Relaxed structures from a DFT study of AlMeCl2 adsorbed on bare cubic TaN(100), distorted

They can include metastable forms and reference structures, such as a clean host or a free molecule. Learned potentials proposed many of the starting structures, and made any amorphous part.

A slab (AlCCl2H3N48Ta48), relaxed in r2SCAN+rVV10 with the first 32 atoms held:
103
Lattice="12.4087 0 0 0 12.4087 0 0 0 26" pbc="T T F"
N 0 0 5
N 3.102 0 5
N 6.204 0 5
N 9.306 0 5
Ta 1.551 1.551 5
Ta 4.653 1.551 5
Ta 7.755 1.551 5
Ta 10.858 1.551 5
N 0 3.102 5
N 3.102 3.102 5
N 6.204 3.102 5
N 9.306 3.102 5
Ta 1.551 4.653 5
Ta 4.653 4.653 5
Ta 7.755 4.653 5
Ta 10.858 4.653 5
N 0 6.204 5
N 3.102 6.204 5
N 6.204 6.204 5
N 9.306 6.204 5
Ta 1.551 7.755 5
Ta 4.653 7.755 5
Ta 7.755 7.755 5
Ta 10.858 7.755 5
N 0 9.306 5
N 3.102 9.306 5
N 6.204 9.306 5
N 9.306 9.306 5
Ta 1.551 10.858 5
Ta 4.653 10.858 5
Ta 7.755 10.858 5
Ta 10.858 10.858 5
Ta 2.92 -0.001 7.109
Ta 9.117 -0.001 7.13
N 4.636 1.361 7.113
N 10.799 1.384 7.104
N 7.771 1.748 7.129
Ta 3.268 3.082 7.144
N 1.562 4.461 7.139
N 7.755 4.477 7.143
N 4.595 4.807 7.098
N 10.814 4.836 7.106
Ta 2.914 6.204 7.124
Ta 9.109 6.204 7.123
N 4.595 7.601 7.097
N 10.815 7.573 7.106
N 1.562 7.947 7.139
N 7.755 7.931 7.143
Ta 3.267 9.326 7.144
N 7.77 10.66 7.128
N 4.636 11.047 7.113
N 10.8 11.024 7.103
Ta 0.072 0 7.217
Ta 6.322 -0.001 7.231
N 1.555 1.723 7.152
Ta 6.061 3.115 7.249
Ta 9.492 3.113 7.153
Ta 12.269 3.098 7.204
Ta 0.079 6.204 7.218
Ta 6.237 6.204 7.235
Ta 6.061 9.293 7.249
Ta 9.493 9.295 7.153
Ta 12.269 9.31 7.204
N 1.554 10.685 7.152
Ta 7.658 1.477 9.221
Ta 10.961 1.468 9.222
Ta 4.741 1.59 9.206
Ta 7.642 4.741 9.248
Ta 10.958 4.715 9.218
Ta 1.414 4.758 9.239
Ta 1.414 7.649 9.239
Ta 7.642 7.666 9.248
Ta 10.957 7.693 9.219
Ta 4.742 10.818 9.206
Ta 7.658 10.931 9.221
Ta 10.961 10.939 9.222
Ta 1.393 1.434 9.252
N 3.106 3.103 9.294
N 9.314 3.11 9.313
Ta 4.75 4.685 9.307
Ta 4.748 7.724 9.307
N 3.106 9.305 9.295
N 9.315 9.297 9.314
Ta 1.394 10.973 9.251
N 3.076 -0.001 9.358
N 9.283 0 9.431
N 3.063 6.204 9.358
N 9.294 6.204 9.415
N 0.02 3.1 9.557
N 6.279 3.092 9.594
N 0.02 9.307 9.557
N 6.279 9.315 9.594
N 6.138 -0.001 9.707
N 12.371 6.204 9.89
N 12.374 -0.001 9.966
N 6.349 6.204 10.221
Cl 4.439 4.468 11.908
Cl 4.436 7.941 11.906
Al 5.846 6.206 12.003
H 7.677 5.338 13.545
C 7.023 6.215 13.536
H 7.665 7.1 13.538
H 6.467 6.214 14.478

A slab (AlCCl2H3N48Ta48), relaxed in r2SCAN+rVV10 with the first 32 atoms held:
103
Lattice="12.4087 0 0 0 12.4087 0 0 0 26" pbc="T T F"
N 0 0 5
N 3.102 0 5
N 6.204 0 5
N 9.306 0 5
Ta 1.551 1.551 5
Ta 4.653 1.551 5
Ta 7.755 1.551 5
Ta 10.858 1.551 5
N 0 3.102 5
N 3.102 3.102 5
N 6.204 3.102 5
N 9.306 3.102 5
Ta 1.551 4.653 5
Ta 4.653 4.653 5
Ta 7.755 4.653 5
Ta 10.858 4.653 5
N 0 6.204 5
N 3.102 6.204 5
N 6.204 6.204 5
N 9.306 6.204 5
Ta 1.551 7.755 5
Ta 4.653 7.755 5
Ta 7.755 7.755 5
Ta 10.858 7.755 5
N 0 9.306 5
N 3.102 9.306 5
N 6.204 9.306 5
N 9.306 9.306 5
Ta 1.551 10.858 5
Ta 4.653 10.858 5
Ta 7.755 10.858 5
Ta 10.858 10.858 5
Ta 9.175 0.028 7.114
N 4.622 1.357 7.106
N 10.876 1.377 7.143
N 1.585 1.73 7.098
Ta 9.454 3.08 7.111
N 1.604 4.457 7.109
N 7.777 4.492 7.14
N 4.585 4.828 7.104
N 10.839 4.819 7.142
Ta 9.159 6.224 7.123
N 4.603 7.574 7.101
N 10.863 7.579 7.14
N 1.595 7.947 7.096
N 7.745 7.92 7.149
Ta 9.447 9.291 7.107
N 1.599 10.67 7.098
N 7.779 10.702 7.135
N 4.617 11.048 7.101
N 10.841 11.024 7.147
Ta 2.897 -0.001 7.161
Ta 6.3 0.011 7.237
N 7.756 1.733 7.151
Ta 3.313 3.072 7.151
Ta 6.059 3.108 7.189
Ta 12.322 3.104 7.235
Ta 0.149 6.196 7.196
Ta 2.885 6.205 7.165
Ta 6.27 6.223 7.245
Ta 3.323 9.314 7.158
Ta 6.052 9.296 7.21
Ta 12.321 9.308 7.229
Ta 0.155 12.401 7.205
Ta 4.772 1.486 9.225
Ta 7.631 1.451 9.247
Ta 1.437 1.611 9.218
Ta 10.976 1.661 9.238
Ta 10.978 4.541 9.239
Ta 1.431 4.578 9.224
Ta 4.769 4.741 9.221
Ta 7.634 4.749 9.232
Ta 1.433 7.821 9.215
Ta 10.99 7.866 9.236
Ta 10.987 10.742 9.24
Ta 1.432 10.79 9.218
Ta 4.774 10.96 9.219
Ta 7.632 10.995 9.236
N 3.14 3.118 9.345
N 9.308 3.106 9.344
N 9.317 6.187 9.327
Ta 7.649 7.648 9.32
Ta 4.777 7.674 9.306
N 3.129 9.31 9.312
N 9.321 9.305 9.312
N 3.065 0.003 9.381
N 9.305 0.006 9.355
N 3.058 6.189 9.355
N 6.246 9.346 9.482
N 6.232 3.097 9.556
N 12.374 6.198 9.55
N 12.372 12.407 9.557
N 6.184 0.011 9.916
N 0.028 3.094 9.893
N 0.035 9.305 9.9
N 6.211 6.056 10.21
Cl 4.471 7.909 11.906
Cl 7.983 7.857 11.932
Al 6.207 6.503 12.009
H 7.025 4.603 13.488
H 5.265 4.652 13.476
C 6.163 5.277 13.501
H 6.17 5.798 14.462

A slab (AlCCl2H3N48Ta48), relaxed in r2SCAN+rVV10 with the first 32 atoms held:
103
Lattice="12.4087 0 0 0 12.4087 0 0 0 26" pbc="T T F"
N 0 0 5
N 3.102 0 5
N 6.204 0 5
N 9.306 0 5
Ta 1.551 1.551 5
Ta 4.653 1.551 5
Ta 7.755 1.551 5
Ta 10.858 1.551 5
N 0 3.102 5
N 3.102 3.102 5
N 6.204 3.102 5
N 9.306 3.102 5
Ta 1.551 4.653 5
Ta 4.653 4.653 5
Ta 7.755 4.653 5
Ta 10.858 4.653 5
N 0 6.204 5
N 3.102 6.204 5
N 6.204 6.204 5
N 9.306 6.204 5
Ta 1.551 7.755 5
Ta 4.653 7.755 5
Ta 7.755 7.755 5
Ta 10.858 7.755 5
N 0 9.306 5
N 3.102 9.306 5
N 6.204 9.306 5
N 9.306 9.306 5
Ta 1.551 10.858 5
Ta 4.653 10.858 5
Ta 7.755 10.858 5
Ta 10.858 10.858 5
Ta 9.173 0 7.114
N 4.625 1.354 7.101
N 1.587 1.731 7.097
N 7.773 1.725 7.139
Ta 3.312 3.072 7.149
Ta 9.455 3.106 7.106
N 1.602 4.458 7.103
N 7.76 4.495 7.148
N 4.591 4.822 7.112
N 10.857 4.829 7.139
Ta 9.156 6.205 7.129
N 4.592 7.586 7.112
N 10.858 7.58 7.139
N 7.759 7.914 7.148
N 1.601 7.95 7.103
Ta 3.312 9.336 7.149
Ta 9.455 9.302 7.107
N 1.586 10.677 7.097
N 7.773 10.683 7.139
N 4.625 11.054 7.101
Ta 0.151 0 7.212
Ta 2.903 0 7.164
Ta 6.307 0 7.232
N 10.855 1.381 7.15
Ta 6.06 3.109 7.192
Ta 12.32 3.101 7.231
Ta 0.152 6.204 7.198
Ta 2.887 6.204 7.16
Ta 6.291 6.204 7.248
Ta 6.059 9.299 7.192
Ta 12.32 9.307 7.231
N 10.855 11.027 7.15
Ta 7.624 1.432 9.236
Ta 4.762 1.47 9.218
Ta 1.438 1.611 9.217
Ta 10.986 1.665 9.242
Ta 10.991 4.543 9.235
Ta 1.444 4.586 9.22
Ta 4.776 4.762 9.227
Ta 4.775 7.647 9.227
Ta 1.443 7.822 9.22
Ta 10.991 7.865 9.235
Ta 10.986 10.743 9.242
Ta 1.438 10.798 9.217
Ta 4.762 10.938 9.218
Ta 7.624 10.976 9.236
N 3.145 3.117 9.341
N 9.319 3.102 9.309
Ta 7.647 4.755 9.317
N 9.331 6.204 9.312
Ta 7.646 7.653 9.317
N 3.145 9.292 9.341
N 9.318 9.306 9.309
N 3.062 0 9.394
N 9.296 0 9.352
N 3.063 6.204 9.387
N 6.212 3.087 9.502
N 6.212 9.321 9.502
N 12.371 0 9.563
N 12.38 6.204 9.556
N 6.174 0 9.905
N 0.039 3.099 9.892
N 0.039 9.309 9.89
N 6.08 6.204 10.238
Cl 7.979 4.477 11.927
Cl 7.977 7.931 11.928
Al 6.57 6.204 12.028
H 4.693 5.322 13.498
C 5.349 6.197 13.526
H 4.71 7.085 13.525
H 5.876 6.178 14.483

A slab (AlCCl2H3N48Ta48), relaxed in r2SCAN+rVV10 with the first 32 atoms held:
103
Lattice="12.4087 0 0 0 12.4087 0 0 0 26" pbc="T T F"
N 0 0 5
N 3.102 0 5
N 6.204 0 5
N 9.306 0 5
Ta 1.551 1.551 5
Ta 4.653 1.551 5
Ta 7.755 1.551 5
Ta 10.858 1.551 5
N 0 3.102 5
N 3.102 3.102 5
N 6.204 3.102 5
N 9.306 3.102 5
Ta 1.551 4.653 5
Ta 4.653 4.653 5
Ta 7.755 4.653 5
Ta 10.858 4.653 5
N 0 6.204 5
N 3.102 6.204 5
N 6.204 6.204 5
N 9.306 6.204 5
Ta 1.551 7.755 5
Ta 4.653 7.755 5
Ta 7.755 7.755 5
Ta 10.858 7.755 5
N 0 9.306 5
N 3.102 9.306 5
N 6.204 9.306 5
N 9.306 9.306 5
Ta 1.551 10.858 5
Ta 4.653 10.858 5
Ta 7.755 10.858 5
Ta 10.858 10.858 5
N 1.442 4.519 7.035
Ta 9.085 0.019 7.146
N 10.791 1.364 7.112
N 4.592 1.453 7.14
N 1.571 1.734 7.137
N 7.784 1.76 7.109
Ta 9.506 3.127 7.145
N 7.761 4.461 7.107
N 4.768 4.81 7.094
N 10.868 4.858 7.102
Ta 9.117 6.187 7.148
N 10.849 7.548 7.114
N 4.648 7.582 7.121
N 1.609 7.854 7.121
N 7.829 7.949 7.11
Ta 3.266 9.314 7.107
Ta 9.535 9.286 7.141
N 1.561 10.669 7.147
N 7.808 10.686 7.106
N 10.813 11.033 7.108
Ta 2.944 12.403 7.109
Ta 6.33 0.029 7.208
Ta 12.245 3.106 7.21
Ta 3.182 3.233 7.161
Ta 3.011 6.086 7.152
Ta 6.388 6.217 7.194
Ta 6.128 9.321 7.218
Ta 12.289 9.273 7.218
N 4.646 11.049 7.158
Ta 0.083 12.402 7.218
Ta 6.095 3.117 7.312
Ta 0.139 6.207 7.349
Ta 1.419 1.423 9.24
Ta 10.982 1.453 9.223
Ta 7.663 1.56 9.214
Ta 4.732 1.657 9.235
Ta 7.668 4.644 9.21
Ta 10.92 4.629 9.204
Ta 10.964 7.75 9.218
Ta 4.801 7.89 9.228
Ta 7.647 7.872 9.22
Ta 7.643 10.784 9.224
Ta 10.979 10.939 9.226
Ta 1.432 10.975 9.244
Ta 4.715 4.58 9.32
N 3.183 6.243 9.295
Ta 1.49 7.653 9.331
N 3.134 9.326 9.323
Ta 4.79 10.752 9.253
N 3.06 3.055 9.367
N 9.338 3.082 9.381
Ta 1.49 4.708 9.382
N 9.273 6.222 9.361
N 9.351 9.326 9.376
N 3.093 12.406 9.351
N 9.274 12.397 9.376
N 0.019 3.078 9.533
N 6.211 6.234 9.488
N 0.043 9.321 9.543
N 6.161 0.009 9.567
N 6.277 3.086 9.724
N 12.314 6.174 9.672
N 6.234 9.324 9.944
N 12.387 12.399 9.937
Cl 4.458 4.8 11.854
Cl 1.883 7.612 11.859
Al 2.125 5.248 11.968
C 1.731 4.867 13.844
H 1.88 3.808 14.077
H 0.696 5.117 14.092
H 2.376 5.444 14.513

A slab (AlCCl2H3N48Ta48), relaxed in rev-vdW-DF2 with the first 32 atoms held:
103
Lattice="12.4534 0 0 0 12.4534 0 0 0 26.0936" pbc="T T F"
N 0 0 5.018
N 3.113 0 5.018
N 6.226 0 5.018
N 9.339 0 5.018
Ta 1.557 1.557 5.018
Ta 4.67 1.557 5.018
Ta 7.783 1.557 5.018
Ta 10.897 1.557 5.018
N 0 3.113 5.018
N 3.113 3.113 5.018
N 6.226 3.113 5.018
N 9.339 3.113 5.018
Ta 1.557 4.67 5.018
Ta 4.67 4.67 5.018
Ta 7.783 4.67 5.018
Ta 10.897 4.67 5.018
N 0 6.226 5.018
N 3.113 6.226 5.018
N 6.226 6.226 5.018
N 9.339 6.226 5.018
Ta 1.557 7.783 5.018
Ta 4.67 7.783 5.018
Ta 7.783 7.783 5.018
Ta 10.897 7.783 5.018
N 0 9.339 5.018
N 3.113 9.339 5.018
N 6.226 9.339 5.018
N 9.339 9.339 5.018
Ta 1.557 10.897 5.018
Ta 4.67 10.897 5.018
Ta 7.783 10.897 5.018
Ta 10.897 10.897 5.018
N 4.669 1.38 7.148
N 4.617 4.824 7.14
N 4.638 7.62 7.125
N 10.889 7.613 7.149
N 1.574 7.974 7.15
N 4.663 11.07 7.143
Ta 2.963 0 7.178
Ta 9.192 0.007 7.165
N 10.894 1.386 7.15
N 1.568 1.727 7.162
N 7.801 1.738 7.169
Ta 3.288 3.082 7.169
Ta 6.11 3.122 7.23
Ta 9.507 3.109 7.163
Ta 12.345 3.117 7.247
N 1.589 4.489 7.163
N 7.81 4.505 7.17
N 10.879 4.847 7.154
Ta 2.95 6.239 7.188
Ta 9.174 6.242 7.174
N 7.78 7.947 7.16
Ta 3.297 9.346 7.178
Ta 6.095 9.32 7.248
Ta 9.492 9.336 7.161
Ta 12.338 9.349 7.248
N 1.58 10.723 7.158
N 7.798 10.725 7.159
N 10.876 11.066 7.154
Ta 6.339 0.006 7.261
Ta 0.118 6.226 7.255
Ta 6.291 6.239 7.253
Ta 0.118 12.45 7.253
Ta 1.461 1.496 9.275
Ta 4.755 1.537 9.265
Ta 7.687 1.49 9.281
Ta 10.977 1.572 9.259
Ta 10.974 4.641 9.26
Ta 1.469 4.716 9.275
Ta 4.766 4.738 9.27
Ta 7.669 4.744 9.28
Ta 1.472 7.721 9.262
Ta 4.756 7.723 9.345
Ta 10.988 7.806 9.254
N 3.134 9.346 9.341
Ta 10.988 10.88 9.261
Ta 1.461 10.957 9.274
Ta 4.751 10.963 9.257
Ta 7.685 11.009 9.272
N 9.341 0.007 9.447
N 3.14 3.128 9.364
N 9.347 3.119 9.391
N 9.353 6.207 9.411
Ta 7.698 7.698 9.352
N 9.35 9.339 9.359
N 3.09 0.009 9.477
N 3.085 6.206 9.463
N 6.254 9.378 9.521
N 6.245 3.111 9.614
N 12.411 0 9.749
N 0.038 3.109 9.662
N 12.41 6.221 9.714
N 0.046 9.337 9.653
N 6.199 0.015 9.815
N 6.229 6.087 10.223
Cl 4.486 7.947 11.942
Al 6.224 6.516 12.041
Cl 8.005 7.891 11.961
H 5.279 4.675 13.543
H 7.056 4.631 13.557
C 6.184 5.304 13.559
H 6.189 5.854 14.512

A slab (AlCCl2H3N48Ta48), relaxed in vdW-DF2 with the first 32 atoms held:
103
Lattice="12.7711 0 0 0 12.7711 0 0 0 26.7592" pbc="T T F"
N 0 0 5.146
N 3.193 0 5.146
N 6.385 0 5.146
N 9.578 0 5.146
Ta 1.596 1.596 5.146
Ta 4.789 1.596 5.146
Ta 7.981 1.596 5.146
Ta 11.175 1.596 5.146
N 0 3.193 5.146
N 3.193 3.193 5.146
N 6.385 3.193 5.146
N 9.578 3.193 5.146
Ta 1.596 4.789 5.146
Ta 4.789 4.789 5.146
Ta 7.981 4.789 5.146
Ta 11.175 4.789 5.146
N 0 6.385 5.146
N 3.193 6.385 5.146
N 6.385 6.385 5.146
N 9.578 6.385 5.146
Ta 1.596 7.981 5.146
Ta 4.789 7.981 5.146
Ta 7.981 7.981 5.146
Ta 11.175 7.981 5.146
N 0 9.578 5.146
N 3.193 9.578 5.146
N 6.385 9.578 5.146
N 9.578 9.578 5.146
Ta 1.596 11.175 5.146
Ta 4.789 11.175 5.146
Ta 7.981 11.175 5.146
Ta 11.175 11.175 5.146
Ta 9.511 0.128 7.331
N 4.744 1.424 7.332
N 1.646 1.755 7.33
Ta 9.668 3.06 7.325
N 1.663 4.576 7.331
N 8.037 4.702 7.35
N 4.721 4.982 7.337
N 4.742 7.804 7.315
N 1.649 8.148 7.321
N 7.858 8.111 7.34
Ta 9.637 9.421 7.332
N 1.665 10.968 7.319
N 8.033 11.075 7.349
N 4.737 11.377 7.332
N 11.275 1.429 7.384
N 7.904 1.765 7.387
Ta 3.432 3.187 7.368
Ta 6.211 3.223 7.404
N 11.128 4.889 7.352
Ta 0.189 6.346 7.405
Ta 2.955 6.368 7.384
Ta 9.517 6.534 7.354
N 11.285 7.827 7.379
Ta 3.44 9.588 7.375
Ta 6.194 9.596 7.425
N 11.121 11.259 7.354
Ta 0.188 12.733 7.413
Ta 2.96 12.752 7.379
Ta 6.44 0.026 7.51
Ta 12.726 3.176 7.509
Ta 6.417 6.414 7.534
Ta 12.732 9.568 7.507
Ta 1.453 1.688 9.549
Ta 11.312 4.632 9.542
Ta 4.923 4.922 9.536
Ta 7.851 4.924 9.525
Ta 1.454 8.072 9.542
Ta 1.444 11.048 9.546
Ta 11.315 11.012 9.538
Ta 7.841 11.355 9.54
N 3.183 0.009 9.597
N 9.561 0.005 9.602
Ta 4.939 1.517 9.553
Ta 7.847 1.476 9.572
Ta 11.32 1.726 9.57
N 3.208 3.194 9.577
N 9.604 3.188 9.594
Ta 1.445 4.658 9.552
N 3.174 6.369 9.591
N 9.584 6.352 9.59
Ta 4.926 7.912 9.61
Ta 7.885 7.872 9.619
Ta 11.337 8.107 9.564
N 3.197 9.571 9.554
N 9.608 9.568 9.572
Ta 4.951 11.342 9.551
N 6.433 9.643 9.741
N 6.425 3.205 9.802
N 12.739 6.359 9.793
N 12.732 12.745 9.796
N 6.379 0.028 10.303
N 0.018 3.175 10.291
N 0.028 9.566 10.287
N 6.403 6.23 10.575
Cl 4.63 8.118 12.287
Cl 8.202 8.072 12.308
Al 6.401 6.676 12.399
H 5.489 4.804 13.887
H 7.253 4.822 13.943
C 6.364 5.46 13.926
H 6.327 6.002 14.875
